Relaxed point defects in TlScSe2 (R-3m)

Each is one defect in a periodic cell, named by the atoms that it adds and removes. Nearby atoms may have rearranged, and its site needn't be the most stable one. Unless it was free, the lattice is the bulk crystal's, which may come from another functional.

One Sc vacancy (Sc22Se46Tl23, charge -3), relaxed in r2SCAN+rVV10:
91
Lattice="9.8265 10.212 0 11.7918 -2.2693 7.6651 11.7918 -4.5387 -7.6651" pbc="T T T"
Se 11.796 -0.018 -5.367
Se 15.741 -0.015 -5.353
Se 9.83 -3.414 -5.339
Se 13.758 -3.407 -5.342
Se 19.664 0.001 -5.343
Se 17.702 3.41 -5.345
Se 21.616 3.409 -5.338
Sc 7.887 -2.286 -3.81
Sc 11.791 -2.29 -3.828
Sc 15.704 -2.281 -3.819
Sc 19.643 -2.254 -3.816
Sc 9.841 1.115 -3.843
Sc 13.769 1.118 -3.848
Sc 17.708 1.147 -3.843
Sc 21.617 1.153 -3.838
Sc 15.752 4.533 -3.828
Sc 19.661 4.539 -3.827
Sc 23.576 4.538 -3.837
Sc 27.49 4.544 -3.833
Se 7.859 2.245 -2.354
Se 11.813 2.253 -2.39
Se 27.494 2.26 -2.378
Se 15.71 -4.546 -2.318
Se 19.629 -4.517 -2.324
Se 5.927 -1.141 -2.319
Se 9.844 -1.131 -2.319
Se 13.746 -1.138 -2.322
Se 17.671 -1.121 -2.309
Se 21.615 -1.119 -2.298
Se 15.717 2.253 -2.349
Se 19.653 2.271 -2.321
Se 23.58 2.279 -2.326
Se 13.763 5.652 -2.311
Se 17.699 5.662 -2.302
Se 21.62 5.668 -2.326
Tl 9.861 3.375 -0.166
Tl 29.452 3.395 -0.159
Tl 7.919 6.831 -0.169
Tl 11.739 6.826 -0.16
Tl 3.931 0.002 -0.139
Tl 17.67 -3.45 0.002
Tl 21.605 -3.437 0.009
Tl 25.567 -3.43 0.003
Tl 7.878 0.021 0.007
Tl 15.693 0.01 -0.008
Tl 19.636 0.024 -0.002
Tl 23.598 0.032 -0.009
Tl 27.535 0.042 -0.001
Tl 5.926 3.391 0.01
Tl 13.741 3.379 -0.003
Tl 15.723 6.806 0.001
Tl 17.693 3.4 0.141
Tl 13.7 -3.428 0.171
Tl 11.758 0.026 0.166
Tl 25.581 3.411 0.161
Tl 21.631 3.46 0.155
Tl 19.706 6.787 0.162
Se 15.725 -2.274 2.33
Se 19.655 -2.283 2.318
Se 11.789 -2.158 2.295
Se 17.672 1.107 2.34
Se 21.616 1.122 2.305
Se 25.575 1.114 2.328
Se 11.775 4.535 2.321
Se 15.695 4.544 2.32
Se 19.577 4.49 2.277
Se 23.679 4.491 2.282
Se 13.749 7.953 2.305
Se 17.684 7.962 2.313
Se 5.903 1.15 2.352
Se 9.807 1.151 2.391
Se 13.76 1.156 2.357
Se 27.539 4.547 2.381
Sc 9.846 -1.167 3.848
Sc 13.73 -1.186 3.844
Sc 17.695 -1.146 3.837
Sc 11.779 2.289 3.844
Sc 15.717 2.281 3.83
Sc 19.682 2.317 3.822
Sc 23.563 2.305 3.819
Sc 13.736 5.691 3.813
Sc 17.736 5.682 3.818
Sc 25.505 5.663 3.848
Se 15.739 0.025 5.325
Se 13.758 3.416 5.348
Se 17.687 3.407 5.337
Se 11.796 0.012 5.36
Se 21.62 3.291 5.373
Se 19.559 6.856 5.384
Se 23.664 6.854 5.39
Tl 21.611 7.886 7.508
